Relaxed crystal structures

ZnCl2 (P21/c), relaxed in r2SCAN+rVV10:
{"group": "P2_1/c", "cell": {"a": 6.449, "b": 11.081, "c": 13.634, "beta": 117.97}, "sites": [["Zn", "4e", 0.1424, -0.0005, 0.311], ["Zn", "4e", 0.2668, 0.6734, 0.4324], ["Zn", "4e", 0.3553, 0.6641, 0.1857], ["Cl", "4e", 0.025, 0.6638, 0.8734], ["Cl", "4e", 0.038, 0.1669, 0.3743], ["Cl", "4e", 0.0448, 0.5026, 0.3773], ["Cl", "4e", 0.4549, 0.6686, 0.6213], ["Cl", "4e", 0.4566, 0.1695, 0.1256], ["Cl", "4e", 0.4633, 0.0036, 0.6248]]}

ZnWO4 (P2/c), relaxed in r2SCAN+rVV10:
{"group": "P2/c", "cell": {"a": 4.656, "b": 5.697, "c": 4.902, "beta": 90.47}, "sites": [["Zn", "2f", 0.5, 0.6786, 0.25], ["W", "2e", 0, 0.1834, 0.25], ["O", "4g", 0.2179, 0.8944, 0.436], ["O", "4g", 0.2565, 0.3776, 0.4033]]}

ZnSeO4 (Pnma), relaxed in r2SCAN+rVV10:
{"group": "Pnma", "cell": {"a": 9.027, "b": 6.66, "c": 4.874}, "sites": [["Zn", "4a", 0, 0, 0], ["Se", "4c", 0.1811, 0.25, 0.473], ["O", "4c", 0.1253, 0.25, 0.7964], ["O", "4c", 0.3653, 0.25, 0.4325], ["O", "8d", 0.1247, 0.0422, 0.3282]]}

ZnF2 (P42/mnm), relaxed in r2SCAN+rVV10:
{"group": "P4_2/mnm", "cell": {"a": 4.681, "c": 3.122}, "sites": [["Zn", "2a", 0, 0, 0], ["F", "4f", 0.3029, 0.3029, 0]]}

Zn7AlOF15 (Pmm2), relaxed in r2SCAN+rVV10:
{"group": "Pmm2", "cell": {"a": 6.185, "b": 6.626, "c": 6.514}, "sites": [["Zn", "1a", 0, 0, 0], ["Zn", "1b", 0, 0.5, 0.4689], ["Zn", "1c", 0.5, 0, 0.9982], ["Zn", "2e", 0.2529, 0, 0.4978], ["Zn", "2f", 0.2634, 0.5, 0.9643], ["Al", "1d", 0.5, 0.5, 0.5061], ["O", "1d", 0.5, 0.5, 0.7775], ["F", "1a", 0, 0, 0.3085], ["F", "1a", 0, 0, 0.6905], ["F", "1b", 0, 0.5, 0.1713], ["F", "1b", 0, 0.5, 0.7694], ["F", "1c", 0.5, 0, 0.3022], ["F", "1c", 0.5, 0, 0.6938], ["F", "1d", 0.5, 0.5, 0.2239], ["F", "4i", 0.2477, 0.1954, 0.003], ["F", "4i", 0.2726, 0.3119, 0.4853]]}

Mg2Zn5AlOF15 (Pmm2), relaxed in r2SCAN:
{"group": "Pmm2", "cell": {"a": 6.177, "b": 6.623, "c": 6.507}, "sites": [["Zn", "1a", 0, 0, 0], ["Zn", "1b", 0, 0.5, 0.4832], ["Zn", "1c", 0.5, 0, 0.9969], ["Zn", "2e", 0.253, 0, 0.4975], ["Mg", "2f", 0.2605, 0.5, 0.9799], ["Al", "1d", 0.5, 0.5, 0.5169], ["O", "1d", 0.5, 0.5, 0.7845], ["F", "1a", 0, 0, 0.3081], ["F", "1a", 0, 0, 0.6909], ["F", "1b", 0, 0.5, 0.1819], ["F", "1b", 0, 0.5, 0.7864], ["F", "1c", 0.5, 0, 0.301], ["F", "1c", 0.5, 0, 0.6936], ["F", "1d", 0.5, 0.5, 0.2218], ["F", "4i", 0.2474, 0.1987, 0.0029], ["F", "4i", 0.272, 0.312, 0.4866]]}

Mg7Zn8AlOF31 (Cmm2), relaxed in r2SCAN+rVV10:
{"group": "Cmm2", "cell": {"a": 12.313, "b": 13.139, "c": 6.512}, "sites": [["Al", "2a", 0, 0, 0.5223], ["Mg", "2b", 0, 0.5, 0.4961], ["Mg", "4d", 0.1181, 0, 0.987], ["Mg", "8f", 0.1241, 0.2502, 0.4983], ["Zn", "4d", 0.2497, 0, 0.493], ["Zn", "4d", 0.3738, 0, 0.996], ["Zn", "4c", 0.25, 0.25, 0.0001], ["Zn", "4e", 0, 0.2466, 0.998], ["O", "2a", 0, 0, 0.7898], ["F", "2a", 0, 0, 0.2261], ["F", "2b", 0, 0.5, 0.7952], ["F", "2b", 0, 0.5, 0.1968], ["F", "4d", 0.2442, 0, 0.1913], ["F", "4d", 0.247, 0, 0.7955], ["F", "4c", 0.25, 0.25, 0.3091], ["F", "4c", 0.25, 0.25, 0.6903], ["F", "4e", 0, 0.2521, 0.305], ["F", "4e", 0, 0.2508, 0.6919], ["F", "8f", 0.1267, 0.1502, 0.0076], ["F", "8f", 0.3754, 0.1513, -0.0031], ["F", "8f", 0.1128, 0.0962, 0.4923], ["F", "8f", 0.3765, 0.0993, 0.4958]]}

Mg7Zn8AlOF31 (Cm), relaxed in r2SCAN+rVV10:
{"group": "Cm", "cell": {"a": 12.272, "b": 13.139, "c": 6.54, "beta": 89.63}, "sites": [["Al", "2a", 0.1193, 0, 0.998], ["Zn", "2a", 0.0042, 0, 0.5311], ["Zn", "2a", 0.8806, 0, 0.9729], ["Zn", "2a", 0.2487, 0, 0.4968], ["Zn", "2a", 0.752, 0, 0.4851], ["Mg", "2a", 0.5003, 0, 0.4953], ["Mg", "2a", 0.3746, 0, 0.9964], ["Mg", "2a", 0.624, 0, 0.9934], ["Mg", "4b", 0.1259, 0.2518, 0.4991], ["Mg", "4b", 0.8757, 0.2497, 0.4982], ["Zn", "4b", 0.2501, 0.2497, 0.0003], ["Zn", "4b", 0, 0.2478, -0.0009], ["O", "2a", 0.0121, 0, 0.8202], ["F", "2a", 0.0222, 0, 0.2097], ["F", "2a", 0.4985, 0, 0.7985], ["F", "2a", 0.4984, 0, 0.1919], ["F", "2a", 0.2393, 0, 0.1797], ["F", "2a", 0.2394, 0, 0.8158], ["F", "2a", 0.7507, 0, 0.1803], ["F", "2a", 0.7444, 0, 0.7919], ["F", "4b", 0.2509, 0.2502, 0.3056], ["F", "4b", 0.2505, 0.2514, 0.6945], ["F", "4b", 0.0015, 0.2513, 0.3046], ["F", "4b", 0.0003, 0.25, 0.6937], ["F", "4b", 0.1286, 0.1419, 0.0086], ["F", "4b", 0.8744, 0.1528, 0.0087], ["F", "4b", 0.3743, 0.148, 0.9972], ["F", "4b", 0.6235, 0.1518, 0.9969], ["F", "4b", 0.1318, 0.1037, 0.4986], ["F", "4b", 0.8761, 0.1006, 0.4924], ["F", "4b", 0.3759, 0.0984, 0.4979], ["F", "4b", 0.622, 0.0989, 0.492]]}

Mg3Zn12AlOF31 (Cm), relaxed in r2SCAN+rVV10:
{"group": "Cm", "cell": {"a": 12.361, "b": 13.173, "c": 6.576, "beta": 89.58}, "sites": [["Al", "2a", 0.1191, 0, 0.9987], ["Zn", "2a", 0.0046, 0, 0.5337], ["Zn", "2a", 0.8805, 0, 0.9726], ["Zn", "2a", 0.2491, 0, 0.4967], ["Zn", "2a", 0.7519, 0, 0.4845], ["Mg", "2a", 0.5001, 0, 0.4949], ["Mg", "2a", 0.3745, 0, 0.9962], ["Mg", "2a", 0.624, 0, 0.9929], ["Zn", "4b", 0.1258, 0.2519, 0.5001], ["Zn", "4b", 0.8757, 0.2494, 0.4986], ["Zn", "4b", 0.2501, 0.2496, 0.0007], ["Zn", "4b", -0.0002, 0.2478, 0.9996], ["O", "2a", 0.012, 0, 0.8219], ["F", "2a", 0.0231, 0, 0.21], ["F", "2a", 0.4986, 0, 0.7985], ["F", "2a", 0.4983, 0, 0.1913], ["F", "2a", 0.2392, 0, 0.1795], ["F", "2a", 0.2389, 0, 0.8166], ["F", "2a", 0.7505, 0, 0.1797], ["F", "2a", 0.7446, 0, 0.7917], ["F", "4b", 0.2509, 0.2498, 0.302], ["F", "4b", 0.2507, 0.2515, 0.699], ["F", "4b", 0.0013, 0.2517, 0.3009], ["F", "4b", 0, 0.25, 0.6984], ["F", "4b", 0.1286, 0.1418, 0.0085], ["F", "4b", 0.8742, 0.1529, 0.0088], ["F", "4b", 0.3742, 0.148, 0.9974], ["F", "4b", 0.6235, 0.152, 0.9969], ["F", "4b", 0.1318, 0.1019, 0.4994], ["F", "4b", 0.8764, 0.0985, 0.4918], ["F", "4b", 0.3758, 0.0967, 0.4981], ["F", "4b", 0.6221, 0.0971, 0.4915]]}

Mg3Zn12AlOF31 (P1), relaxed in r2SCAN+rVV10:
{"group": "P1", "cell": {"a": 9.227, "b": 5.598, "c": 10.167, "alpha": 90.04, "beta": 90.2, "gamma": 90.46}, "sites": [["Al", "1a", 0.0101, 0.1753, 0.1302], ["Mg", "1a", 0.4973, 0.1533, 0.1258], ["Zn", "1a", 0.0009, 0.1625, 0.622], ["Zn", "1a", 0.4933, 0.1633, 0.6227], ["Zn", "1a", 0.0037, 0.8335, 0.3739], ["Mg", "1a", 0.4982, 0.8448, 0.376], ["Zn", "1a", 0.0007, 0.8426, 0.8719], ["Zn", "1a", 0.498, 0.8339, 0.8769], ["Zn", "1a", 0.2419, 0.6417, 0.1278], ["Zn", "1a", 0.7507, 0.6725, 0.1268], ["Mg", "1a", 0.2503, 0.6533, 0.622], ["Zn", "1a", 0.7459, 0.6625, 0.6235], ["Zn", "1a", 0.2381, 0.3394, 0.3581], ["Zn", "1a", 0.7456, 0.3388, 0.3721], ["Zn", "1a", 0.2526, 0.3419, 0.8757], ["Zn", "1a", 0.7501, 0.3328, 0.8764], ["O", "1a", 0.1249, 0.3903, 0.2014], ["F", "1a", 0.6347, 0.3856, 0.2037], ["F", "1a", 0.1339, 0.3904, 0.7103], ["F", "1a", 0.6315, 0.3868, 0.7108], ["F", "1a", 0.1155, 0.104, 0.4588], ["F", "1a", 0.6173, 0.1061, 0.4596], ["F", "1a", 0.1076, 0.1295, 0.9725], ["F", "1a", 0.6178, 0.1075, 0.9652], ["F", "1a", 0.3777, 0.3847, 0.0337], ["F", "1a", 0.8797, 0.3725, 0.0475], ["F", "1a", 0.3577, 0.383, 0.5356], ["F", "1a", 0.8643, 0.3888, 0.5372], ["F", "1a", 0.3902, 0.1128, 0.2909], ["F", "1a", 0.8892, 0.1266, 0.273], ["F", "1a", 0.3803, 0.1068, 0.7914], ["F", "1a", 0.8849, 0.1101, 0.7904], ["F", "1a", 0.3692, 0.622, 0.2913], ["F", "1a", 0.8601, 0.6238, 0.2918], ["F", "1a", 0.3699, 0.6091, 0.7823], ["F", "1a", 0.8662, 0.6081, 0.791], ["F", "1a", 0.3815, 0.882, 0.0434], ["F", "1a", 0.8937, 0.9126, 0.0494], ["F", "1a", 0.3843, 0.8794, 0.5396], ["F", "1a", 0.8794, 0.8918, 0.5364], ["F", "1a", 0.1304, 0.612, 0.4647], ["F", "1a", 0.6281, 0.6113, 0.4578], ["F", "1a", 0.1385, 0.6248, 0.9494], ["F", "1a", 0.6444, 0.6152, 0.9603], ["F", "1a", 0.1096, 0.916, 0.2012], ["F", "1a", 0.6152, 0.894, 0.2123], ["F", "1a", 0.1192, 0.8871, 0.707], ["F", "1a", 0.6167, 0.8925, 0.7124]]}
